Relaxed structures: Sr3Co on amorphous HfSiO4

The learned potential PET-MAD made the oxide and the electrode by melting and quenching. DFT then relaxed the atoms toward forces of 0.1 eV/Å.

A periodic stack of oxide and electrode (Co7Hf19O76Si19Sr20), relaxed in r2SCAN:
141
Lattice="10.5 0 0 0 10.5 0 0 0 25.1853" pbc="T T T"
Hf 5.584 2.899 0.104
O 9.181 0.864 0.173
O 8.784 8.402 0.19
Si 1.679 6.91 0.262
O 6.266 0.999 0.363
O 5.749 8.909 0.631
O 3.82 0.21 0.692
O 5.207 6.294 0.732
O 3.602 4.112 0.77
Hf 1.907 0.022 0.944
O 1.779 8.381 0.948
Si 5.335 10.412 1.125
O 8.894 6.147 1.321
Si 5.446 7.624 1.609
O 0.306 3.806 1.656
O 1.894 6.048 1.688
Si 9.243 0.882 1.767
O 5.706 3.453 2.015
O 0.221 0.372 2.249
Hf 2.133 3.792 2.198
O 8.279 10.17 2.325
Hf 8.537 8.19 2.385
O 2.284 1.844 2.522
O 8.76 2.256 2.486
Hf 9.091 4.357 2.483
O 6.768 7.456 2.506
O 4.159 7.962 2.511
O 5.461 -0.001 2.756
Hf 2.14 7.615 2.983
O 2.448 9.613 3.205
O 0.057 7.914 3.293
Si 5.856 4.128 3.493
O 7.405 4.526 3.588
O 4.913 5.419 3.87
Hf 1.433 0.728 4.037
O 2.22 4.184 4.128
O 9.93 5.113 4.081
Sr 7.385 1.085 4.246
Hf 4.412 9.644 4.223
O 5.513 2.914 4.55
O 8.44 8.482 4.487
O 2.896 6.977 4.696
Si 10.033 8.385 4.812
O 5.265 7.959 4.942
Si 4.443 6.514 5.038
O 3.119 0.584 5.128
O 0.798 2.24 5.225
O 0.233 9.802 5.159
O 5.566 0.212 5.469
Si 1.703 3.582 5.542
Si 9.956 5.459 5.659
O 10.202 7.105 5.825
Hf 4.557 1.923 5.966
O 0.762 4.7 6.314
Sr 7.176 7.233 6.444
O 2.953 3.137 6.476
O 8.651 5.091 6.545
O 4.804 6.052 6.525
Sr 10.401 0.843 7.338
Hf 7.425 3.453 7.475
O 5.589 2.409 7.564
Sr 4.042 7.125 8.601
Sr 10.271 4.895 8.958
Sr 3.287 3.081 9.099
Sr 6.451 0.559 9.24
Co 8.576 2.562 9.183
Co 0.481 2.331 9.916
Co 9.49 0.613 10.012
Sr 9.017 8.346 10.643
Sr 6.658 4.527 10.927
Sr 1.871 10.46 11.098
Co 9.152 2.748 11.383
Co 0.864 2.919 11.919
Sr 2.223 5.686 12.042
Co 9.546 0.677 12.149
Sr 5.426 8.204 12.734
Sr 7.213 1.353 13.553
Co 0.191 1.768 13.602
Sr 9.394 4.604 13.731
Sr 3.077 2.288 14.032
Sr 10.454 9.295 14.405
Sr 4.204 9.908 16.494
Sr 10.148 2.011 16.944
Sr 6.198 3.939 16.98
Si 3.126 2.213 17.468
O 4.123 3.413 18.114
O 1.674 2.357 18.285
O 3.284 8.691 18.375
O 3.915 0.973 18.587
O 1.642 6.459 19.112
O 6.745 2.699 19.181
Si 2.983 7.382 19.238
O 4.33 6.508 19.464
O 9.625 1.823 19.711
Hf 4.805 2.475 19.846
O 1.448 0.147 20.068
Hf 3.377 10.166 20.116
Hf 1.048 2.171 20.241
Sr 9.934 9.286 20.214
O 0.692 4.157 20.26
Si 0.896 5.71 20.404
O 7.747 0.022 20.57
Hf 7.897 2.076 20.677
O 9.972 6.464 20.697
O 2.683 8.165 20.694
Si 4.959 5.95 20.865
O 6.55 5.941 20.858
O 5.369 9.346 20.851
O 4.519 4.4 20.968
O 3.027 2.416 21.054
O 7.922 8.082 21.337
Si 6.91 9.328 21.31
O 5.955 2.156 21.592
O 1.881 5.957 21.702
Hf 8.287 6.095 21.739
O 8.298 3.906 21.988
O 4.272 6.774 22.129
Si 2.707 7.298 22.126
O 0.698 1.729 22.325
O 3.179 10.377 22.254
Hf 5.018 0.587 22.389
Hf 3.619 3.554 22.624
O 8.288 1.539 22.89
O 9.952 9.683 22.919
O 6.707 9.827 22.908
O 1.954 8.233 23.158
Hf 1.4 10.228 23.225
Si 8.429 3.08 23.433
O 1.915 3.781 23.521
O 4.395 2.077 23.744
Si 0.811 2.624 23.692
O 8.415 6.317 23.705
O 4.892 4.631 23.93
Hf 8.448 10.198 23.982
O 9.902 3.341 24.05
O 7.327 3.437 24.556
O 2.929 6.358 24.563
O 1.348 1.463 24.707
O 0.271 6.627 24.745
Si 9.188 6.828 25.018
Si 4.122 5.416 25.119

A periodic stack of oxide and electrode (Co7Hf19O76Si19Sr20), relaxed in r2SCAN:
141
Lattice="10.5 0 0 0 10.5 0 0 0 25.5317" pbc="T T T"
O 9.174 3.681 0.037
O 1.581 3.068 0.07
O 3.814 9.662 0.131
Si 8.767 8.603 0.38
O 8.204 10.151 0.518
O 1.347 0.195 0.801
O 5.771 7.64 0.839
O 3.967 1.448 0.941
Hf 7.537 4.04 1.048
Hf 0.118 4.496 1
O 2.65 7.699 1.416
O 7.14 1.981 1.52
Hf 2.038 1.826 1.583
Si 7.479 0.384 1.75
O 8.557 7.931 1.833
Hf 4.601 8.769 1.83
O 5.958 10.366 2.123
O 8.785 5.036 2.203
O 0.488 6.251 2.198
O 0.416 2.986 2.397
Hf 5.168 2.135 2.518
O 5.861 4.108 2.53
Si 1.671 7.249 2.647
O 3.266 2.766 2.999
O 8.469 0.282 3.051
O 0.911 8.668 3.087
Hf 9.113 6.78 3.305
O 4.847 7.358 3.407
O 3.386 9.525 3.377
O 1.456 0.826 3.515
Si 1.847 9.795 3.857
O 2.363 6.658 3.981
Hf 5.63 5.523 4.067
Hf 0.017 2.233 4.23
O 7.382 6.501 4.225
O 5.125 1.707 4.392
O 8.706 2.933 4.544
Si 8.667 10.147 4.536
O 8.962 8.541 4.637
O 3.876 4.638 5.049
O 10.193 5.874 4.955
Hf 3.441 2.706 5.115
Hf 3.782 8.05 5.087
O 9.905 0.457 5.202
O 1.371 3.28 5.205
O 6.477 4.205 5.375
O 2.016 9.383 5.404
O 7.291 10.155 5.402
Si 7.781 3.367 5.787
Hf 1.872 5.457 5.766
O 5.394 6.761 5.884
Hf 6.956 8.108 5.882
O 5.052 9.275 6.006
Si 9.507 5.751 6.454
O 2.765 7.038 6.547
O 8.718 4.354 6.732
Hf 5.875 0.607 6.774
O 4.231 1.942 6.826
O 7.284 2.19 6.771
O 8.566 7.019 6.851
Sr 0.196 8.978 6.899
O 0.406 5.743 7.294
Sr 5.152 4.536 7.418
Sr 4.179 8.161 8.452
Sr 8.382 2.022 9
Co 6.208 10.171 8.96
Sr 3.25 1.583 9.065
Sr 8.006 7.392 9.357
Sr 1.065 5.197 9.531
Co 5.838 1.344 10.491
Co 5.652 7.942 11.009
Co 4.889 9.958 11.043
Sr 4.792 4.786 11.321
Co 7.903 4.7 11.415
Sr 1.898 9.258 11.356
Co 7.07 2.729 11.608
Co 6.989 6.574 12.018
Sr 7.643 10.025 12.125
Sr 10.231 2.626 12.486
Sr 9.87 6.605 12.913
Sr 4.42 1.459 13.269
Sr 4.743 7.729 13.835
Sr 7.188 4.289 14.277
Sr 1.917 4.717 15.788
Sr 8.26 8.13 16.469
Sr 5.295 5.176 17.925
O 2.931 4.545 18.056
O 0.384 5.021 18.231
O 8.036 9.471 18.525
O 8.814 6.827 18.65
O 8.325 4.204 18.674
Sr 0.857 1.398 18.904
Si 9.446 5.374 18.966
Sr 3.913 8.969 19.044
O 5.818 0.375 19.098
Si 1.791 4.854 19.121
O 8.175 1.649 19.304
O 5.942 3.167 19.324
Si 7.407 0.203 19.369
Si 7.543 3.147 19.65
O 2.144 6.19 19.96
Hf 7.69 7.971 19.993
Hf 4.708 1.706 20.167
O 1.51 3.575 20.153
O 9.879 5.266 20.514
O 2.181 8.581 20.945
O 7.567 10.009 20.861
O 7.83 3.517 21.181
O 4.261 10.218 21.26
Si 2.173 7.019 21.377
O 1.249 1.397 21.517
O 8.903 7.468 21.455
O 5.974 8.051 21.519
O 3.554 2.782 21.585
Si 1.917 2.89 21.606
O 5.851 1.555 21.869
O 6.225 5.475 21.86
Si 9.766 6.173 21.863
O 3.678 6.643 21.985
Hf 2.422 10.318 22.138
O 0.835 6.554 22.22
Hf 5.997 10.051 22.247
Si 5.295 6.755 22.285
Si 7.423 4.469 22.448
O 1.421 3.694 22.911
O 8.796 5.28 22.854
Hf 4.915 2.719 23.406
O 3.42 0.916 23.617
O 6.717 3.577 23.584
O 1.848 9.164 23.561
O 5.47 7.013 23.857
O 5.715 10.141 24.135
O 3.642 4.039 24.217
Si 2.04 4.119 24.391
O 7.846 7.839 24.794
Si 4.492 0.587 24.926
O 1.254 5.378 25.036
Si 6.496 6.983 25.116
O 6.826 5.466 25.497
O 10.305 8.498 25.493
Hf 1.712 9.01 25.493
